Relaxed structures: Fm-3m ThO2(111) on Fm-3m CaS(100)

6 cells of ThO2(111) on 5 of CaS(100), with [10-1] along [011]; the film is strained by +1.7% and −2.1% in the plane and +0.4% along its normal. The learned potential PET-MAD placed the film on the substrate, for up to three pairs of terminations. DFT then relaxed up to 6 Å on each side of the interface, with the rest of the substrate held and the rest of the film rigid, and the same atoms of each slab alone.

The interface (35 Ca, 72 O, 35 S and 36 Th atoms), relaxed in r2SCAN+rVV10:
178
Lattice="4.0193 0 0 0 20.0965 0 0 0 50.4" pbc="T T F"
S 2.013 2.008 6.58
S 2.013 6.027 6.58
S 2.013 10.046 6.58
S 2.013 14.066 6.58
S 2.013 18.085 6.58
Ca 0.003 4.017 6.662
Ca 0.003 8.036 6.662
Ca 0.003 12.055 6.662
Ca 0.003 16.074 6.662
Ca 0.003 20.094 6.662
Ca 2.012 2.009 9.42
Ca 2.012 6.028 9.42
Ca 2.012 10.048 9.42
Ca 2.012 14.067 9.42
Ca 2.012 18.086 9.42
S 0.001 -0.001 9.455
S 0.001 4.019 9.455
S 0.001 8.038 9.455
S 0.001 12.057 9.455
S 0.001 16.076 9.455
Ca 0 0 12.278
S 2.01 2.01 12.278
Ca 0 4.019 12.278
S 2.01 6.029 12.278
Ca 0 8.039 12.278
S 2.01 10.048 12.278
Ca 0 12.058 12.278
S 2.01 14.068 12.278
Ca 0 16.077 12.278
S 2.01 18.087 12.278
S 0 0 15.12
Ca 2.01 2.01 15.12
S 0 4.019 15.12
Ca 2.01 6.029 15.12
S 0 8.039 15.12
Ca 2.01 10.048 15.12
S 0 12.058 15.12
Ca 2.01 14.068 15.12
S 0 16.077 15.12
Ca 2.01 18.087 15.12
Ca 0 0 17.962
S 2.01 2.01 17.962
Ca 0 4.019 17.962
S 2.01 6.029 17.962
Ca 0 8.039 17.962
S 2.01 10.048 17.962
Ca 0 12.058 17.962
S 2.01 14.068 17.962
Ca 0 16.077 17.962
S 2.01 18.087 17.962
S 4.013 0.019 20.784
Ca 2.016 2.004 20.787
S 0.005 3.997 20.785
Ca 2.016 5.992 20.8
S 0.005 8.002 20.81
Ca 2.01 10.016 20.81
S 0.005 12.059 20.785
Ca 2.017 14.11 20.819
S 4.011 16.114 20.81
Ca 1.99 18.116 20.8
Ca 3.985 12.059 23.518
Ca 0.073 0.067 23.61
Ca 3.925 3.953 23.606
S 2.018 5.91 23.65
Ca 0.152 7.918 23.63
S 1.971 10.006 23.639
S 2.106 14.118 23.647
S 1.9 18.191 23.639
S 2.061 1.996 23.655
Ca 3.925 16.223 23.659
O 0.777 0.388 26.015
O 3.227 3.888 26.035
O 3.284 16.962 26.016
O 0.84 7.339 26.13
O 3.105 10.584 26.399
O 0.935 13.787 26.402
Th 2.986 1.624 26.814
Th 1.05 5.043 26.867
Th 1.013 18.283 26.852
Th 2.97 8.377 27.018
Th 3.006 14.906 27.008
Th 1.046 11.63 27.114
O 1.06 2.716 27.643
O 2.96 19.38 27.646
O 2.992 6.081 27.726
O 1.1 16.131 27.808
O 1.014 9.388 27.884
O 3.004 12.737 27.924
O 3.037 1.616 29.221
O 1.003 4.969 29.264
O 0.984 18.404 29.296
O 3.017 8.296 29.382
O 1.013 11.653 29.449
O 3.052 15.034 29.387
Th 1.016 2.724 30.095
Th 3.012 19.482 30.101
Th 3.019 6.065 30.152
Th 1.008 9.417 30.226
Th 3.029 12.794 30.23
Th 1.024 16.154 30.162
O 1.012 0.523 30.931
O 3.022 3.822 30.93
O 1.009 7.15 30.985
O 3.022 10.52 31.021
O 1.023 13.913 31.009
O 3.019 17.279 30.964
O 1.013 2.765 32.592
O 3.023 6.115 32.592
O 1.013 9.464 32.592
O 3.023 12.814 32.592
O 1.013 16.163 32.592
O 3.023 19.512 32.592
Th 1.014 0.52 33.406
Th 3.023 3.87 33.406
Th 1.014 7.219 33.406
Th 3.023 10.569 33.406
Th 1.014 13.918 33.406
Th 3.023 17.267 33.406
O 3.023 1.626 34.218
O 1.013 4.975 34.218
O 3.023 8.324 34.218
O 1.013 11.674 34.218
O 3.023 15.023 34.218
O 1.013 18.373 34.218
O 1.013 0.532 35.832
O 3.023 3.882 35.832
O 1.013 7.231 35.832
O 3.023 10.581 35.832
O 1.013 13.93 35.832
O 3.023 17.279 35.832
Th 3.023 1.637 36.647
Th 1.014 4.986 36.647
Th 3.023 8.336 36.647
Th 1.014 11.685 36.647
Th 3.023 15.035 36.647
Th 1.014 18.384 36.647
O 1.013 2.742 37.459
O 3.023 6.092 37.459
O 1.013 9.441 37.459
O 3.023 12.79 37.459
O 1.013 16.14 37.459
O 3.023 19.489 37.459
O 3.023 1.649 39.073
O 1.013 4.998 39.073
O 3.023 8.348 39.073
O 1.013 11.697 39.073
O 3.023 15.047 39.073
O 1.013 18.396 39.073
Th 1.013 2.762 39.897
Th 3.023 6.112 39.897
Th 1.013 9.461 39.897
Th 3.023 12.81 39.897
Th 1.013 16.16 39.897
Th 3.023 19.509 39.897
O 1.015 0.52 40.719
O 3.024 3.869 40.719
O 1.015 7.219 40.719
O 3.024 10.568 40.719
O 1.015 13.918 40.719
O 3.024 17.267 40.719
O 1.016 2.809 42.228
O 3.025 6.159 42.228
O 1.016 9.508 42.228
O 3.025 12.857 42.228
O 1.016 16.207 42.228
O 3.025 19.556 42.228
Th 1.016 0.558 43.075
Th 3.026 3.908 43.075
Th 1.016 7.257 43.075
Th 3.026 10.607 43.075
Th 1.016 13.956 43.075
Th 3.026 17.305 43.075
O 3.025 1.693 43.816
O 1.015 5.042 43.816
O 3.025 8.392 43.816
O 1.015 11.741 43.816
O 3.025 15.091 43.816
O 1.015 18.44 43.816

The strained slab of Fm-3m ThO2(111) alone (72 O and 36 Th atoms), relaxed in r2SCAN+rVV10:
108
Lattice="4.0193 0 0 0 20.0965 0 0 0 30.72" pbc="T T F"
O 1.017 0.465 6.535
O 3.027 3.814 6.535
O 1.017 7.163 6.535
O 3.026 10.513 6.535
O 1.017 13.862 6.535
O 3.027 17.212 6.535
Th 3.027 1.601 7.299
Th 1.017 4.95 7.299
Th 3.027 8.299 7.299
Th 1.017 11.649 7.299
Th 3.027 14.998 7.299
Th 1.017 18.348 7.299
O 1.017 2.708 8.126
O 3.027 6.058 8.126
O 1.017 9.407 8.126
O 3.027 12.757 8.126
O 1.017 16.106 8.126
O 3.027 19.455 8.126
O 3.027 1.63 9.674
O 1.018 4.98 9.674
O 3.027 8.329 9.674
O 1.018 11.679 9.674
O 3.027 15.028 9.674
O 1.018 18.377 9.674
Th 1.018 2.741 10.502
Th 3.027 6.09 10.502
Th 1.018 9.44 10.502
Th 3.027 12.789 10.502
Th 1.018 16.139 10.502
Th 3.027 19.488 10.502
O 1.018 0.503 11.316
O 3.027 3.852 11.316
O 1.018 7.202 11.316
O 3.027 10.551 11.316
O 1.018 13.9 11.316
O 3.028 17.25 11.316
O 1.019 2.775 12.929
O 3.028 6.124 12.929
O 1.019 9.473 12.929
O 3.028 12.823 12.929
O 1.019 16.172 12.929
O 3.028 19.522 12.929
Th 1.019 0.53 13.743
Th 3.029 3.879 13.743
Th 1.019 7.228 13.743
Th 3.029 10.578 13.743
Th 1.019 13.927 13.743
Th 3.029 17.277 13.743
O 3.028 1.635 14.556
O 1.019 4.984 14.556
O 3.028 8.334 14.556
O 1.019 11.683 14.556
O 3.028 15.032 14.556
O 1.019 18.382 14.556
O 1.019 0.542 16.17
O 3.028 3.891 16.17
O 1.019 7.24 16.17
O 3.028 10.59 16.17
O 1.019 13.939 16.17
O 3.028 17.289 16.17
Th 3.029 1.646 16.984
Th 1.019 4.995 16.984
Th 3.029 8.345 16.984
Th 1.019 11.694 16.984
Th 3.029 15.044 16.984
Th 1.019 18.393 16.984
O 1.019 2.751 17.797
O 3.028 6.101 17.797
O 1.019 9.45 17.797
O 3.028 12.799 17.797
O 1.019 16.149 17.797
O 3.028 19.498 17.797
O 3.028 1.658 19.411
O 1.019 5.008 19.411
O 3.028 8.357 19.411
O 1.019 11.706 19.411
O 3.028 15.056 19.411
O 1.019 18.405 19.411
Th 1.019 2.771 20.234
Th 3.028 6.121 20.234
Th 1.019 9.47 20.234
Th 3.028 12.82 20.234
Th 1.019 16.169 20.234
Th 3.028 19.518 20.234
O 1.02 0.529 21.057
O 3.03 3.878 21.057
O 1.02 7.228 21.057
O 3.03 10.577 21.057
O 1.02 13.927 21.057
O 3.03 17.276 21.057
O 1.021 2.818 22.566
O 3.031 6.168 22.566
O 1.021 9.517 22.566
O 3.031 12.867 22.566
O 1.021 16.216 22.566
O 3.031 19.565 22.566
Th 1.022 0.568 23.413
Th 3.031 3.917 23.413
Th 1.022 7.266 23.413
Th 3.031 10.616 23.413
Th 1.022 13.965 23.413
Th 3.031 17.314 23.413
O 3.03 1.702 24.154
O 1.02 5.051 24.154
O 3.03 8.401 24.154
O 1.02 11.75 24.154
O 3.03 15.1 24.154
O 1.02 18.449 24.154
